Relaxed structures: LaNiRuGe2

In LaNiRuGe2, every Ge atom was replaced by Si or Sn. Each began in the structure of LaNiRuGe2, and the atoms and the lattice relaxed within its symmetry.

LaNiRuGe2 (I-4m2), relaxed in TM (VASP):
{"group": "I-4m2", "cell": {"a": 4.075, "c": 10.596}, "sites": [["Ge", "4e", 0, 0, 0.3734], ["La", "2a", 0, 0, 0], ["Ni", "2d", 0, 0.5, 0.75], ["Ru", "2c", 0, 0.5, 0.25]]}

LaNiRuGe2 (I-4m2), relaxed in HSE12s (our DFT code):
{"group": "I-4m2", "cell": {"a": 4.087, "c": 10.687}, "sites": [["Ge", "4e", 0, 0, 0.3682], ["La", "2a", 0, 0, 0], ["Ni", "2d", 0, 0.5, 0.75], ["Ru", "2c", 0, 0.5, 0.25]]}

LaNiRuSi2 (I-4m2), relaxed in PBEsol (our DFT code):
{"group": "I-4m2", "cell": {"a": 4.009, "c": 10.317}, "sites": [["La", "2a", 0, 0, 0], ["Ni", "2d", 0, 0.5, 0.75], ["Ru", "2c", 0, 0.5, 0.25], ["Si", "4e", 0, 0, 0.3692]]}

LaNiRuSi2 (I-4m2), relaxed in TM (VASP):
{"group": "I-4m2", "cell": {"a": 4.019, "c": 10.28}, "sites": [["La", "2a", 0, 0, 0], ["Ni", "2d", 0, 0.5, 0.75], ["Ru", "2c", 0, 0.5, 0.25], ["Si", "4e", 0, 0, 0.3708]]}

LaNiRuSi2 (I-4m2), relaxed in r2SCAN+rVV10 (our DFT code):
{"group": "I-4m2", "cell": {"a": 4.027, "c": 10.415}, "sites": [["La", "2a", 0, 0, 0], ["Ni", "2d", 0, 0.5, 0.75], ["Ru", "2c", 0, 0.5, 0.25], ["Si", "4e", 0, 0, 0.367]]}

LaNiRuSi2 (I-4m2), relaxed in HSE06 (our DFT code):
{"group": "I-4m2", "cell": {"a": 4.012, "c": 10.469}, "sites": [["La", "2a", 0, 0, 0], ["Ni", "2d", 0, 0.5, 0.75], ["Ru", "2c", 0, 0.5, 0.25], ["Si", "4e", 0, 0, 0.366]]}

LaNiRuSn2 (I-4m2), relaxed in PBEsol (our DFT code):
{"group": "I-4m2", "cell": {"a": 4.315, "c": 11.27}, "sites": [["La", "2a", 0, 0, 0], ["Ni", "2d", 0, 0.5, 0.75], ["Ru", "2c", 0, 0.5, 0.25], ["Sn", "4e", 0, 0, 0.3711]]}

LaNiRuSn2 (I-4m2), relaxed in TM (VASP):
{"group": "I-4m2", "cell": {"a": 4.319, "c": 11.311}, "sites": [["La", "2a", 0, 0, 0], ["Ni", "2d", 0, 0.5, 0.75], ["Ru", "2c", 0, 0.5, 0.25], ["Sn", "4e", 0, 0, 0.3722]]}

LaNiRuSn2 (I-4m2), relaxed in r2SCAN+rVV10 (our DFT code):
{"group": "I-4m2", "cell": {"a": 4.353, "c": 11.251}, "sites": [["La", "2a", 0, 0, 0], ["Ni", "2d", 0, 0.5, 0.75], ["Ru", "2c", 0, 0.5, 0.25], ["Sn", "4e", 0, 0, 0.3699]]}

LaNiRuSn2 (I-4m2), relaxed in HSE06 (our DFT code):
{"group": "I-4m2", "cell": {"a": 4.333, "c": 11.363}, "sites": [["La", "2a", 0, 0, 0], ["Ni", "2d", 0, 0.5, 0.75], ["Ru", "2c", 0, 0.5, 0.25], ["Sn", "4e", 0, 0, 0.3698]]}

LaNiRuSn2 (I-4m2), relaxed in HSE12s (our DFT code):
{"group": "I-4m2", "cell": {"a": 4.339, "c": 11.309}, "sites": [["La", "2a", 0, 0, 0], ["Ni", "2d", 0, 0.5, 0.75], ["Ru", "2c", 0, 0.5, 0.25], ["Sn", "4e", 0, 0, 0.3692]]}

LaNiRuSi2 (I-4m2), held on the lattice of LaNiRuGe2, relaxed in r2SCAN (our DFT code):
{"group": "I-4m2", "cell": {"a": 4.101, "c": 10.76}, "sites": [["La", "2a", 0, 0, 0], ["Ni", "2d", 0, 0.5, 0.75], ["Ru", "2c", 0, 0.5, 0.25], ["Si", "4e", 0, 0, 0.3614]]}

LaNiRuSi2 (I-4m2), held on the lattice of LaNiRuGe2, relaxed in PBEsol (our DFT code):
{"group": "I-4m2", "cell": {"a": 4.068, "c": 10.634}, "sites": [["La", "2a", 0, 0, 0], ["Ni", "2d", 0, 0.5, 0.75], ["Ru", "2c", 0, 0.5, 0.25], ["Si", "4e", 0, 0, 0.3648]]}

LaNiRuSi2 (I-4m2), held on the lattice of LaNiRuGe2, relaxed in TM (VASP):
{"group": "I-4m2", "cell": {"a": 4.075, "c": 10.6}, "sites": [["La", "2a", 0, 0, 0], ["Ni", "2d", 0, 0.5, 0.75], ["Ru", "2c", 0, 0.5, 0.25], ["Si", "4e", 0, 0, 0.3668]]}

LaNiRuSi2 (I-4m2), held on the lattice of LaNiRuGe2, relaxed in r2SCAN+rVV10 (our DFT code):
{"group": "I-4m2", "cell": {"a": 4.088, "c": 10.697}, "sites": [["La", "2a", 0, 0, 0], ["Ni", "2d", 0, 0.5, 0.75], ["Ru", "2c", 0, 0.5, 0.25], ["Si", "4e", 0, 0, 0.3626]]}

LaNiRuSi2 (I-4m2), held on the lattice of LaNiRuGe2, relaxed in HSE06 (our DFT code):
{"group": "I-4m2", "cell": {"a": 4.087, "c": 10.716}, "sites": [["La", "2a", 0, 0, 0], ["Ni", "2d", 0, 0.5, 0.75], ["Ru", "2c", 0, 0.5, 0.25], ["Si", "4e", 0, 0, 0.3623]]}
